Relaxed point defects in MgMo2O7 (P21/c)

Each is one defect in a periodic cell, named by the atoms that it adds and removes. Nearby atoms may have rearranged, and its site needn't be the most stable one. Unless it was free, the lattice is the bulk crystal's, which may come from another functional.

O in place of one Mg atom (Mg7Mo16O57, charge +1, atomic moments summing to 0.9 μB), loosely relaxed in r2SCAN:
80
Lattice="8.1385 -5.7078 0.0219 8.1385 5.7078 0.0219 1.7517 0 13.6362" pbc="T T T"
O 8.704 -3.546 0.93
O 8.737 2.194 0.936
O 14.035 -0.555 1.118
O 5.975 -0.539 1.058
O 5.758 -3.492 1.219
Mg 7.259 -2.116 1.243
Mg 7.304 3.729 1.277
O 5.892 2.252 1.393
O 8.853 -0.654 1.47
O 3.344 0.793 1.481
O 8.848 5.056 1.467
Mo 9.601 -4.83 1.785
Mo 9.551 0.878 1.771
Mo 5.162 0.77 1.89
O 11.368 0.89 1.867
Mo 13.328 0.785 2.036
O 7.444 -2.185 3.263
O 7.598 3.473 3.312
O 9.421 -4.502 3.435
O 12.256 -1.295 3.501
O 9.022 1.255 3.477
O 5.428 0.576 3.586
O 14.031 0.835 3.559
O 4.225 -2.352 3.739
Mo 8.387 2.75 4.639
Mo 7.975 -1.938 4.877
Mo 11.709 -1.791 5.048
O 9.798 -1.696 4.981
O 4.193 2.324 5.379
O 10.202 2.639 5.356
Mo 11.946 3.291 5.39
O 7.128 -0.574 5.489
O 15.626 -0.405 5.636
Mg 5.489 0.775 5.597
O 7.163 2.053 5.615
O 8.691 4.425 5.6
O 7.486 -3.277 5.948
O 4.176 -0.79 6.007
O 12.309 -0.672 6.223
O 13.077 2.155 6.164
O 15.414 -0.077 6.863
Mo 6.366 -3.577 7.628
O 5.563 0.873 7.701
O 11.006 3.508 7.95
O 10.673 -2.15 8.065
Mg 4.108 -0.582 8.114
O 10.689 0.749 8.133
O 2.58 0.779 8.089
O 5.787 -2.055 8.152
Mg 12.165 -0.67 8.27
O 13.685 -2.057 8.394
O 8.229 2.308 8.36
O 8.046 -3.643 8.492
O 13.57 0.952 8.481
Mo 6.371 2.155 8.667
Mo 10.072 2.238 8.732
Mo 9.921 -3.547 8.782
O 4.225 -0.579 10.106
O 8.439 -0.929 10.304
O 12.086 -0.545 10.334
O 6.136 1.774 10.3
O 10.375 2.289 10.427
O 8.464 4.791 10.367
O 10.273 -3.517 10.47
Mo 4.5 -0.665 11.812
Mo 8.197 -0.683 11.96
Mo 12.552 -0.686 11.986
Mo 16.298 -0.698 12.038
O 6.315 -0.661 12.215
O 14.392 -0.655 12.179
O 8.871 -4.892 12.434
O 8.958 0.822 12.358
O 11.974 3.553 12.408
Mg 10.407 -3.553 12.477
Mg 10.44 2.205 12.452
O 11.945 -2.185 12.57
O 3.649 0.636 12.613
O 9.063 -2.007 12.792
O 9.046 3.689 12.839
O 11.811 0.632 12.928

O in place of one Mg atom (Mg7Mo16O57, charge -1, atomic moments summing to 0.9 μB), loosely relaxed in r2SCAN:
80
Lattice="8.1385 -5.7078 0.0219 8.1385 5.7078 0.0219 1.7517 0 13.6362" pbc="T T T"
O 14.194 -0.795 0.919
O 8.967 2.019 0.908
O 8.889 -3.693 0.971
O 5.942 -0.748 1.093
O 6.123 2.039 1.207
O 5.96 -3.694 1.31
Mg 7.549 3.531 1.274
Mg 7.382 -2.25 1.369
O 3.475 0.989 1.382
O 9.03 4.957 1.447
O 8.855 -0.808 1.463
O 11.538 0.582 1.549
Mo 5.265 0.691 1.845
Mo 9.693 0.671 1.838
Mo 13.415 0.505 1.864
Mo 1.645 0.758 1.85
O 3.25 -0.974 3.171
O 11.528 -1.738 3.343
O 7.489 3.495 3.289
O 7.312 -2.399 3.429
O 9.483 -4.607 3.504
O 13.858 0.274 3.463
O 5.628 0.652 3.532
O 9.403 1.005 3.475
O 12.363 2.511 4.442
Mo 3.343 -1.781 4.695
Mo 11.357 -2.117 4.999
Mo 7.886 3.547 4.982
Mo 7.674 -2.166 5.11
O 4.051 2.093 5.296
O 9.749 3.469 5.275
O 9.502 -2.227 5.428
Mg 5.602 0.81 5.537
O 7.121 -0.598 5.562
O 15.537 -0.689 5.654
O 12.102 -0.86 5.944
O 4.267 -0.763 5.87
O 7.001 2.273 5.865
O 6.843 -3.29 6.185
O 5.517 0.942 7.628
Mg 4.277 -0.718 7.938
O 11.166 3.316 7.91
O 14.02 -1.907 7.986
Mg 12.303 -0.838 7.956
O 10.728 0.473 8.037
O 13.633 0.857 8.037
O 8.557 -3.429 8.126
O 11.266 -2.514 8.058
O 2.656 0.437 8.09
O 6.171 -1.624 8.193
O 8.434 2.203 8.222
Mo 6.522 2.24 8.345
Mo 6.723 -3.219 8.442
Mo 10.225 2.018 8.644
Mo 10.272 -3.754 8.744
O 12.911 1.767 8.717
O 12.511 -0.757 10.015
O 4.404 -0.717 9.983
O 6.272 2.06 10.014
O 6.854 -3.391 10.12
O 8.765 -1.034 10.357
O 10.419 2.055 10.365
O 8.624 4.742 10.394
O 10.396 -3.733 10.467
Mo 12.762 -0.867 11.726
Mo 4.658 -0.82 11.692
Mo 8.372 -0.84 11.996
O 6.475 -0.752 12.095
O 14.564 -0.813 12.145
Mo 16.479 -0.825 12.083
O 12.051 -2.324 12.326
O 12.139 3.386 12.265
Mg 10.608 2.03 12.423
O 9.037 -5.017 12.5
Mg 10.559 -3.687 12.51
O 3.796 0.475 12.473
O 11.947 0.48 12.476
O 9.084 0.661 12.466
O 9.282 3.547 12.79
O 9.171 -2.175 12.866

O in place of one Mo atom (Mg8Mo15O57, charge +2), loosely relaxed in r2SCAN:
80
Lattice="8.1385 -5.7078 0.0219 8.1385 5.7078 0.0219 1.7517 0 13.6362" pbc="T T T"
O 8.834 1.976 0.803
O 8.905 -3.705 0.991
O 14.224 -0.705 1.035
Mg 7.48 -2.198 1.184
O 6.051 -0.735 1.171
Mg 7.492 3.493 1.202
O 9.045 4.865 1.249
O 6.012 -3.614 1.366
O 11.572 0.6 1.392
O 6.01 2.058 1.37
O 8.879 -0.804 1.525
O 3.474 0.72 1.683
Mo 9.696 0.721 1.73
Mo 1.585 0.635 1.807
Mo 13.377 0.599 1.827
Mo 5.308 0.613 1.991
O 7.584 3.59 3.245
O 9.521 1.177 3.345
O 7.052 -2.886 3.387
O 3.632 -1.593 3.427
O 9.316 -4.978 3.471
O 13.533 0.385 3.533
O 5.719 0.534 3.687
O 10.434 -1.666 4.094
O 7.369 -2.432 4.604
O 7.815 -1.248 4.782
Mo 7.863 3.691 4.938
Mo 3.416 -1.92 5.071
O 3.982 2.298 5.381
O 12.419 2.307 5.392
O 9.688 3.66 5.366
O 15.275 -0.556 5.545
Mg 13.71 0.749 5.492
O 7.148 -3.242 5.626
Mo 11.205 -1.951 5.563
Mg 5.48 1.017 5.587
O 7.02 2.348 5.706
O 4.269 -0.598 5.942
O 12.282 -0.617 5.995
O 9.92 -2.076 7.059
O 5.638 0.965 7.642
O 13.808 1.021 7.576
O 11.092 3.63 7.886
O 13.915 -1.9 8.031
Mg 4.317 -0.574 8.035
O 10.997 -1.994 8.078
O 5.955 -1.889 8.085
Mg 12.505 -0.437 8.12
O 10.939 0.845 8.066
O 2.682 0.916 8.054
O 8.398 2.294 8.233
Mo 6.522 2.309 8.462
Mo 6.4 -3.465 8.635
O 8.252 -3.852 8.701
Mo 10.222 2.309 8.651
Mo 10.051 -3.509 8.879
O 4.313 -0.578 10.043
O 8.849 -1.544 10.09
O 12.484 -0.696 10.083
O 6.238 2.118 10.113
O 13.886 2.043 10.202
O 10.5 2.344 10.342
O 8.649 4.679 10.256
O 10.594 -3.652 10.477
Mo 8.458 -1.03 11.696
Mo 4.719 -0.794 11.713
Mo 12.808 -0.772 11.788
O 6.6 -0.942 11.898
Mo 16.519 -0.827 11.939
O 9.16 0.516 11.984
O 14.635 -0.661 12.142
O 12.087 3.496 12.327
O 9.216 -5.083 12.371
O 12.142 -2.241 12.405
Mg 10.579 2.052 12.35
Mg 10.734 -3.717 12.557
O 11.95 0.535 12.559
O 4.061 0.553 12.608
O 9.14 3.489 12.734
O 9.239 -2.211 12.767

O in place of one Mo atom (Mg8Mo15O57, charge -2), loosely relaxed in r2SCAN:
80
Lattice="8.1385 -5.7078 0.0219 8.1385 5.7078 0.0219 1.7517 0 13.6362" pbc="T T T"
O 8.71 -3.765 0.942
O 6.263 -0.53 0.868
O 14.239 -0.548 0.852
O 0.669 -0.304 0.964
O 9.057 2.168 0.959
O 5.909 -3.349 1.218
Mg 7.504 3.64 1.221
Mg 7.525 -2.019 1.303
O 6.044 2.303 1.265
O 3.726 0.708 1.421
O 11.733 0.74 1.43
O 9.138 -0.688 1.494
O 8.786 -4.919 1.716
Mo 5.383 0.764 1.806
Mo 9.953 0.833 1.814
Mo 13.742 0.8 1.946
O 15.394 0.751 2.854
O 7.687 3.526 3.227
O 7.491 -2.105 3.311
O 3.713 -2.029 3.541
O 11.796 -1.966 3.532
O 9.79 1.146 3.49
O 5.634 0.569 3.557
O 13.195 0.649 3.654
Mo 7.834 3.588 4.94
Mo 7.786 -2.172 4.999
Mo 11.499 -2.172 5.172
Mo 11.508 3.575 5.205
O 9.609 -2.32 5.36
O 9.624 3.704 5.443
O 15.152 -0.712 5.535
Mg 5.661 0.683 5.511
Mg 13.639 0.682 5.561
O 4.145 2.06 5.603
O 6.927 -3.527 5.705
O 7.166 -0.72 5.693
O 7.059 2.203 5.679
O 12.172 2.09 5.78
O 4.245 -0.782 5.977
O 12.273 -0.803 6.022
O 5.732 0.731 7.688
O 13.81 0.68 7.713
O 10.968 -2.242 7.928
O 5.802 -2.193 8.04
O 11.004 3.506 7.996
O 13.904 -2.15 8.102
Mg 4.335 -0.751 8.059
Mg 12.384 -0.76 8.099
O 2.856 0.674 8.211
O 10.939 0.702 8.208
O 8.394 -3.678 8.315
O 8.397 2.117 8.376
Mo 6.506 -3.692 8.521
Mo 6.513 2.072 8.557
Mo 10.209 -3.585 8.756
Mo 10.221 2.16 8.793
O 4.581 -0.828 10.032
O 12.486 -0.799 10.104
O 14.323 1.826 10.194
O 6.168 1.86 10.202
O 8.548 4.607 10.338
O 10.474 -3.404 10.439
O 8.556 -1.006 10.489
O 10.547 2.26 10.477
Mo 12.784 -0.811 11.817
Mo 4.742 -0.737 11.761
Mo 16.484 -0.773 12.023
O 9.019 -4.905 12.214
O 14.595 -0.818 12.162
Mo 8.416 -0.71 12.166
O 6.514 -0.641 12.264
O 3.836 0.637 12.276
O 9.189 0.822 12.381
O 12.174 3.54 12.45
Mg 10.6 -3.653 12.501
O 12.097 -2.241 12.488
O 12.006 0.575 12.531
Mg 10.708 2.155 12.535
O 9.33 3.672 12.788
O 9.375 -2.053 12.869

O in place of one Mo atom (Mg8Mo15O57, charge -4), loosely relaxed in r2SCAN:
80
Lattice="8.1385 -5.7078 0.0219 8.1385 5.7078 0.0219 1.7517 0 13.6362" pbc="T T T"
O 8.926 2.04 0.945
O 5.882 -0.634 0.95
O 5.95 2.186 1.027
O 8.677 -3.657 1.119
O 14.266 -0.652 1.1
Mg 7.471 3.547 1.215
O 9.008 4.896 1.265
O 5.656 -3.722 1.361
Mg 7.175 -2.195 1.582
O 3.355 0.942 1.585
O 8.747 -0.72 1.705
O 11.438 0.625 1.788
Mo 1.485 0.705 1.819
Mo 5.213 0.797 1.758
Mo 9.606 0.766 2.017
Mo 13.366 0.465 2.117
O 12.535 -1.427 3.073
O 3.472 -1.516 3.228
O 7.531 3.438 3.224
O 6.374 -1.951 3.406
O 5.725 0.794 3.383
O 9.329 -4.987 3.498
O 9.31 1.282 3.615
O 14.102 0.638 3.67
O 10.208 -1.999 4.531
O 7.139 -1.971 4.64
Mo 11.899 -1.937 4.67
Mo 3.465 -1.988 4.873
Mo 7.939 3.439 4.917
O 4.393 2.192 5.139
O 12.359 2.178 5.135
O 7.119 -0.725 5.309
O 9.774 3.585 5.329
Mg 5.715 0.665 5.451
O 15.309 -0.897 5.605
Mg 13.858 0.791 5.719
O 7.205 2.088 5.754
O 4.242 -0.759 5.899
O 12.407 -0.669 5.857
O 7.193 -4.086 6.707
O 5.637 0.823 7.63
O 13.146 0.988 7.789
O 13.906 -1.997 7.943
Mg 12.204 -0.718 7.932
O 11.126 -2.353 7.965
O 11.082 3.335 8.002
Mg 4.294 -0.765 8.065
O 2.689 0.542 8.147
O 10.547 0.546 8.118
Mo 6.455 -3.757 8.317
Mo 6.431 2.206 8.439
O 8.319 2.284 8.373
O 5.779 -2.114 8.475
O 8.556 -3.331 8.68
Mo 10.271 -3.624 8.827
Mo 10.136 2.086 8.76
O 14.791 1.16 9.908
O 12.401 -0.823 10.049
O 4.292 -0.468 10.142
O 6.073 2.075 10.101
O 8.824 4.634 10.24
O 10.678 -3.538 10.546
O 10.451 2.079 10.472
O 8.645 -0.925 10.559
Mo 12.823 -0.766 11.714
Mo 4.607 -0.597 11.827
Mo 16.531 -0.795 11.876
O 14.657 -0.94 12.075
Mo 8.337 -0.728 12.207
O 6.423 -0.539 12.184
O 9.058 -4.983 12.346
O 12.168 0.696 12.408
O 12.108 3.595 12.409
Mg 10.524 -3.528 12.531
O 12.022 -2.073 12.531
Mg 10.693 2.115 12.477
O 9.195 0.726 12.612
O 3.795 0.689 12.719
O 9.246 3.616 12.749
O 9.108 -2.133 13.014

O in place of one Mo atom (Mg8Mo15O57, charge +1, atomic moments summing to 0.9 μB), loosely relaxed in r2SCAN:
80
Lattice="8.1385 -5.7078 0.0219 8.1385 5.7078 0.0219 1.7517 0 13.6362" pbc="T T T"
O 8.846 1.945 0.833
O 8.862 -3.732 1.037
O 14.199 -0.756 0.979
O 6.013 -0.769 1.205
Mg 7.476 3.461 1.189
O 9.018 4.834 1.238
O 5.913 -3.67 1.272
O 5.997 2.028 1.265
Mg 7.413 -2.265 1.426
O 11.513 0.519 1.412
O 8.822 -0.822 1.619
O 3.441 0.725 1.614
Mo 13.341 0.542 1.79
Mo 1.564 0.598 1.808
Mo 9.66 0.691 1.809
Mo 5.273 0.619 1.952
O 7.548 3.533 3.22
O 3.62 -1.566 3.37
O 9.502 1.192 3.415
O 9.348 -5.061 3.482
O 6.896 -2.801 3.45
O 13.542 0.339 3.489
O 5.647 0.634 3.645
O 10.656 -1.657 3.962
O 7.54 -2.516 4.677
Mo 7.858 3.647 4.911
Mo 3.409 -1.902 5.016
O 7.768 -1.233 4.978
O 12.332 2.295 5.347
O 9.686 3.683 5.338
Mg 13.815 0.874 5.414
O 4.077 2.336 5.449
Mo 11.288 -1.908 5.501
O 15.256 -0.617 5.512
Mg 5.529 0.962 5.58
O 7.11 -3.354 5.733
O 7.064 2.292 5.716
O 4.26 -0.602 5.927
O 12.348 -0.572 5.955
O 9.98 -2.04 6.991
O 13.829 1.05 7.541
O 5.642 0.965 7.641
O 11.067 3.654 7.935
O 13.958 -1.895 7.982
Mg 4.302 -0.559 8.025
O 11.018 -1.941 8.064
O 5.935 -1.828 8.063
Mg 12.559 -0.416 8.064
O 2.727 0.943 8.052
O 10.98 0.862 8.05
O 8.412 2.266 8.236
Mo 6.534 2.309 8.438
Mo 6.443 -3.403 8.538
O 8.306 -3.765 8.658
Mo 10.233 2.296 8.664
Mo 10.095 -3.465 8.85
O 12.52 -0.722 10.034
O 4.33 -0.559 10.046
O 13.976 2.077 10.121
O 6.233 2.155 10.093
O 8.833 -1.484 10.22
O 8.647 4.664 10.261
O 10.486 2.293 10.363
O 10.583 -3.61 10.467
Mo 4.698 -0.772 11.726
Mo 12.806 -0.787 11.746
Mo 8.436 -1.007 11.83
Mo 16.516 -0.839 11.944
O 6.562 -0.895 11.985
O 14.627 -0.7 12.13
O 9.146 0.537 12.128
O 12.078 3.501 12.324
O 9.191 -5.081 12.364
O 12.104 -2.234 12.381
Mg 10.592 2.04 12.373
O 11.974 0.545 12.491
Mg 10.672 -3.683 12.584
O 3.995 0.567 12.603
O 9.163 3.483 12.725
O 9.209 -2.207 12.878

O in place of one Mo atom (Mg8Mo15O57, charge -1, atomic moments summing to 0.9 μB), loosely relaxed in r2SCAN:
80
Lattice="8.1385 -5.7078 0.0219 8.1385 5.7078 0.0219 1.7517 0 13.6362" pbc="T T T"
O 14.135 -0.536 0.846
O 8.776 -3.753 0.918
O 6.274 -0.577 0.857
O 0.645 -0.333 0.906
O 8.969 2.164 0.951
O 5.908 -3.439 1.084
Mg 7.45 3.618 1.202
Mg 7.54 -2.055 1.273
O 6.006 2.286 1.253
O 3.719 0.63 1.403
O 9.087 -0.688 1.489
O 11.662 0.787 1.586
O 8.663 -4.929 1.652
Mo 5.375 0.72 1.779
Mo 13.532 0.8 1.793
Mo 9.797 0.851 1.845
O 14.762 0.623 3.225
O 7.67 3.628 3.217
O 7.488 -2.239 3.286
O 3.716 -2.105 3.546
O 5.625 0.528 3.526
O 9.538 1.15 3.499
O 11.857 -1.802 3.557
O 13.385 0.821 3.758
Mo 7.848 3.592 4.935
Mo 7.809 -2.18 4.982
Mo 11.536 -2.107 5.183
Mo 11.532 3.547 5.219
O 9.64 -2.239 5.327
O 9.645 3.646 5.421
Mg 5.651 0.687 5.484
O 4.15 2.091 5.547
O 7.157 -0.724 5.625
O 15.207 -0.718 5.618
O 7.047 2.206 5.628
O 7.01 -3.524 5.775
Mg 13.728 0.698 5.763
O 12.212 2.064 5.79
O 4.261 -0.793 5.959
O 12.339 -0.779 6.073
O 5.733 0.744 7.662
O 13.83 0.705 7.837
O 10.972 -2.242 7.905
O 11.031 3.5 7.951
O 5.847 -2.163 8.078
Mg 12.372 -0.753 8.149
Mg 4.349 -0.745 8.055
O 13.887 -2.149 8.18
O 2.864 0.676 8.184
O 10.921 0.707 8.156
O 8.401 2.142 8.34
O 8.41 -3.678 8.412
Mo 6.532 -3.647 8.622
Mo 6.523 2.061 8.56
Mo 10.244 -3.584 8.764
Mo 10.228 2.169 8.755
O 4.552 -0.845 10.035
O 12.381 -0.719 10.154
O 6.23 1.788 10.206
O 8.71 4.621 10.203
O 14.329 1.922 10.298
O 10.584 -3.408 10.436
O 8.602 -1.051 10.445
O 10.581 2.244 10.438
Mo 12.807 -0.76 11.833
Mo 4.76 -0.749 11.757
Mo 16.541 -0.787 11.872
O 14.657 -0.787 12.011
Mo 8.448 -0.752 12.117
O 9.082 -4.942 12.185
O 6.55 -0.713 12.225
O 3.929 0.665 12.277
O 9.232 0.775 12.351
Mg 10.674 -3.65 12.48
O 12.158 -2.19 12.529
Mg 10.707 2.153 12.478
O 12.139 3.566 12.478
O 12.087 0.616 12.638
O 9.274 3.654 12.749
O 9.398 -2.092 12.842

O in place of one Mo atom (Mg8Mo15O57, charge -3, atomic moments summing to 0.9 μB), loosely relaxed in r2SCAN:
80
Lattice="8.1385 -5.7078 0.0219 8.1385 5.7078 0.0219 1.7517 0 13.6362" pbc="T T T"
O 6.294 -0.552 0.835
O 8.939 -3.651 0.867
O 0.875 -0.239 0.86
O 8.968 2.276 0.925
O 14.316 -0.521 0.956
O 6.057 2.288 1.246
Mg 7.501 3.673 1.215
Mg 7.631 -2.007 1.343
O 3.786 0.673 1.361
O 11.497 0.896 1.367
O 6.052 -3.325 1.487
O 9.297 -4.834 1.551
O 9.056 -0.55 1.693
Mo 5.429 0.739 1.782
Mo 9.866 1.016 1.919
Mo 14.138 0.789 2.242
O 15.6 0.721 3.133
O 7.597 3.523 3.216
O 7.585 -2.128 3.373
O 3.752 -2.022 3.476
O 5.665 0.531 3.539
O 11.722 -2.113 3.556
O 12.996 0.55 3.603
O 9.808 1.528 3.6
Mo 7.818 3.548 4.917
Mo 7.791 -2.264 5.056
Mo 11.462 3.539 5.111
Mo 11.474 -2.28 5.204
O 9.599 3.83 5.408
O 9.6 -2.488 5.473
O 15.041 -0.821 5.545
Mg 5.692 0.607 5.486
Mg 13.538 0.619 5.483
O 6.846 -3.602 5.691
O 7.188 -0.799 5.747
O 4.187 1.992 5.65
O 7.119 2.12 5.667
O 12.103 2.061 5.739
O 4.217 -0.845 5.922
O 12.199 -0.862 6.018
O 5.729 0.655 7.642
O 13.775 0.629 7.661
O 5.779 -2.247 7.949
O 10.975 -2.292 7.966
O 13.886 -2.222 7.998
Mg 4.32 -0.809 7.997
O 10.99 3.465 7.992
Mg 12.39 -0.808 8.086
O 8.379 -3.713 8.236
O 2.845 0.619 8.221
O 10.949 0.647 8.278
O 8.39 2.089 8.319
Mo 6.485 -3.74 8.441
Mo 6.503 2.017 8.479
Mo 10.178 -3.639 8.744
Mo 10.199 2.126 8.782
O 4.643 -0.883 9.962
O 12.666 -0.826 10.057
O 6.158 1.829 10.126
O 14.314 1.814 10.121
O 10.378 -3.458 10.435
O 8.547 -0.995 10.506
O 10.422 2.315 10.471
O 8.347 4.817 10.475
Mo 4.744 -0.757 11.696
Mo 12.773 -0.752 11.797
O 3.855 0.652 12.145
Mo 8.412 -0.694 12.189
Mo 16.41 -0.62 12.188
O 6.497 -0.704 12.265
O 9 -4.774 12.355
O 12.128 -2.223 12.416
O 14.513 -0.623 12.364
O 11.825 0.589 12.354
O 9.075 0.892 12.368
O 12.127 3.546 12.379
Mg 10.647 -3.609 12.493
Mg 10.617 2.209 12.545
O 9.292 3.762 12.789
O 9.447 -1.983 12.879

Mg in place of one O atom (Mg9Mo16O55, charge +2), loosely relaxed in r2SCAN:
80
Lattice="8.1385 -5.7078 0.0219 8.1385 5.7078 0.0219 1.7517 0 13.6362" pbc="T T T"
O 6.209 -0.506 0.773
O 8.66 2.057 0.772
O 8.851 -3.696 0.972
O 14.215 -0.539 1.019
O 5.946 -3.454 1.269
Mg 7.534 -2.137 1.272
O 9.023 -0.733 1.333
O 5.919 2.273 1.303
Mg 7.412 3.649 1.278
O 8.998 4.866 1.329
O 11.558 0.832 1.379
O 3.529 0.661 1.476
Mo 9.672 0.836 1.637
Mo 1.621 0.669 1.691
Mo 5.34 0.718 1.765
Mo 13.374 0.776 1.812
O 7.529 -2.045 3.283
O 9.431 1.143 3.284
O 9.554 -4.843 3.384
O 11.847 -1.604 3.441
O 5.7 0.524 3.444
O 3.71 -1.87 3.545
O 13.691 0.644 3.514
O 7.436 3.945 3.463
Mo 7.856 -2.027 4.973
Mo 11.577 -1.971 5.064
Mo 7.858 3.824 5.118
Mo 11.583 3.652 5.218
O 9.706 -2.021 5.3
O 4.173 2.193 5.325
Mg 13.818 0.82 5.438
O 9.654 3.617 5.387
Mg 5.661 0.797 5.495
O 7.159 -0.589 5.645
O 7.067 -3.422 5.675
O 12.332 2.148 5.654
O 7.01 2.448 5.757
O 4.304 -0.703 5.986
O 12.504 -0.738 6.039
O 15.462 -0.455 6.136
O 5.577 1.086 7.715
O 11.039 3.495 7.826
O 10.869 -2.381 7.871
O 11.024 0.681 8.01
Mg 12.193 -0.938 8.094
Mg 4.321 -0.664 8.107
O 2.666 0.523 8.071
O 14.191 -1.677 8.213
Mg 15.718 -0.212 8.201
O 8.405 2.123 8.181
O 5.811 -2.006 8.323
Mo 6.572 2.313 8.508
O 8.28 -3.998 8.579
Mo 10.257 2.124 8.58
Mo 10.154 -3.734 8.758
Mo 6.772 -2.917 9.452
O 8.267 4.779 9.903
O 12.311 -0.805 10.071
O 4.28 -0.511 10.133
O 6.347 2.079 10.153
O 10.47 2.216 10.272
O 10.604 -3.595 10.411
O 14.078 1.635 10.434
O 7.878 -1.753 10.495
Mo 16.312 -0.782 11.697
Mo 4.479 -0.786 11.844
Mo 12.664 -0.751 11.771
O 8.883 0.586 11.877
O 8.993 -5.047 12.11
O 14.515 -0.712 12.137
Mo 8.154 -0.953 12.161
O 6.233 -0.925 12.348
Mg 10.374 2.022 12.31
O 11.812 3.465 12.309
O 12.061 -2.205 12.447
Mg 10.576 -3.66 12.479
O 11.796 0.558 12.533
O 8.974 3.585 12.464
O 3.754 0.552 12.752
O 9.199 -2.235 12.853

Mg in place of one O atom (Mg9Mo16O55, charge +4), loosely relaxed in r2SCAN:
80
Lattice="8.1385 -5.7078 0.0219 8.1385 5.7078 0.0219 1.7517 0 13.6362" pbc="T T T"
O 8.733 -3.369 0.874
O 8.784 2.364 0.919
O 5.829 -0.455 1.082
O 14.005 -0.484 1.079
Mg 7.258 -1.901 1.199
O 5.857 -3.427 1.323
Mg 7.306 3.792 1.307
O 8.734 -0.411 1.527
O 5.919 2.305 1.505
O 8.747 5.296 1.542
O 11.383 0.895 1.742
O 3.244 0.962 1.682
Mo 9.529 -4.613 1.819
Mo 13.268 0.838 1.936
Mo 9.523 1.074 1.882
Mo 5.116 0.853 1.978
O 7.457 -2.124 3.298
O 9.162 -4.127 3.481
O 9.127 1.515 3.521
O 7.547 3.655 3.497
O 12.045 -1.991 3.609
O 5.444 0.538 3.649
O 13.743 0.629 3.595
O 4.079 -2.348 3.731
Mo 8.116 -2.736 4.745
Mo 8.198 3.008 4.958
O 9.758 -2.086 5.233
Mo 11.692 -2.135 5.247
Mg 14.381 -0.037 5.314
Mo 11.873 3.299 5.391
O 7.247 1.694 5.55
O 10.04 2.96 5.48
O 7.527 -4.263 5.556
Mg 5.554 0.602 5.633
O 4.16 2.029 5.676
O 7.069 -1.867 6.004
O 12.729 -0.872 6.036
O 4.197 -0.847 6.062
O 13.059 2.125 6.101
O 7.701 4.35 6.1
Mo 6.55 -3.304 7.362
O 11.084 -2.152 7.775
O 5.619 0.702 7.777
O 14.382 0.661 7.83
O 11.074 0.728 8.01
O 10.91 3.51 8.03
O 8.242 -3.2 8.143
Mg 15.702 -0.866 8.103
Mg 12.522 -0.687 8.109
O 2.479 0.803 8.06
Mg 4.016 -0.603 8.202
O 5.594 -2.299 8.334
O 14.126 -2.131 8.322
O 8.361 2 8.359
Mo 10.082 -3.341 8.601
Mo 6.531 1.921 8.701
Mo 10.233 2.051 8.728
O 8.288 4.798 9.934
O 12.51 -0.465 10.096
O 4.125 -0.423 10.158
O 10.349 -3.234 10.287
O 8.516 -0.645 10.261
O 6.231 1.691 10.336
O 10.516 2.094 10.412
Mo 16.345 -0.647 11.716
Mo 12.692 -0.6 11.814
Mo 4.486 -0.539 11.853
Mo 8.2 -0.527 11.926
O 8.936 -4.846 12.049
O 6.32 -0.564 12.163
O 14.551 -0.589 12.16
O 11.976 -2.073 12.333
Mg 10.427 -3.404 12.359
O 8.924 0.954 12.45
O 11.96 3.681 12.432
Mg 10.508 2.248 12.451
O 11.885 0.715 12.621
O 9.065 3.825 12.601
O 9.041 -1.889 12.742
O 3.652 0.761 12.691

Mg in place of one O atom (Mg9Mo16O55, charge -2), loosely relaxed in r2SCAN:
80
Lattice="8.1385 -5.7078 0.0219 8.1385 5.7078 0.0219 1.7517 0 13.6362" pbc="T T T"
O 8.823 -3.563 0.933
O 8.839 2.066 0.946
O 5.947 -0.636 1.012
O 14.152 -0.621 1.043
O 5.893 -3.53 1.213
Mg 7.392 -2.091 1.211
O 5.806 2.193 1.239
O 8.97 -0.752 1.271
Mg 7.358 3.49 1.27
O 8.893 4.815 1.557
Mo 1.441 0.689 1.682
O 11.586 0.737 1.696
Mo 9.688 0.732 1.794
O 3.375 0.743 1.889
Mo 5.202 0.709 1.923
Mo 13.438 0.712 1.933
O 7.487 -1.977 3.217
O 7.38 3.309 3.289
O 3.736 -1.973 3.373
O 11.994 -1.706 3.398
O 9.331 0.897 3.459
O 5.727 0.586 3.595
O 14.125 0.676 3.591
Mg 8.006 -4.982 4.043
Mo 7.897 -1.94 4.901
Mo 11.629 -1.999 5.039
Mo 7.857 3.345 4.955
Mo 11.578 3.519 5.056
O 9.76 -1.927 5.196
O 9.713 3.369 5.262
O 7.393 -3.619 5.446
O 15.597 -0.628 5.436
O 4.124 2.13 5.406
Mg 5.573 0.693 5.591
O 12.418 2.075 5.591
Mg 13.892 0.712 5.692
O 7.088 -0.719 5.828
O 4.173 -0.783 5.91
O 12.525 -0.761 5.994
O 6.997 2.186 5.981
O 5.527 0.784 7.71
O 13.929 0.771 7.765
O 11.035 -2.213 7.93
Mg 4.164 -0.72 8.001
O 10.943 3.476 7.966
O 5.705 -2.118 8.139
Mg 12.445 -0.714 8.08
O 2.671 0.703 8.061
O 10.961 0.679 8.08
O 13.941 -2.09 8.201
O 8.351 -3.454 8.411
O 8.391 2.043 8.354
Mo 6.494 2.062 8.502
Mo 6.494 -3.568 8.666
Mo 10.196 -3.524 8.739
Mo 10.205 2.094 8.737
O 4.267 -0.666 10.034
O 12.47 -0.61 10.106
O 6.266 1.778 10.165
O 8.635 -0.906 10.291
O 14.299 1.912 10.346
O 8.612 4.72 10.313
O 10.525 -3.49 10.438
O 10.517 2.141 10.442
Mo 4.615 -0.71 11.727
Mo 12.782 -0.678 11.81
Mo 8.323 -0.714 11.953
Mo 16.485 -0.744 11.998
O 6.441 -0.721 12.084
O 14.603 -0.705 12.18
O 9.09 -4.943 12.392
O 12.081 -2.138 12.418
O 9.06 0.784 12.405
O 12.057 3.562 12.418
Mg 10.597 -3.547 12.489
O 3.847 0.649 12.506
Mg 10.593 2.143 12.48
O 12.001 0.657 12.638
O 9.164 -2.068 12.754
O 9.193 3.625 12.812
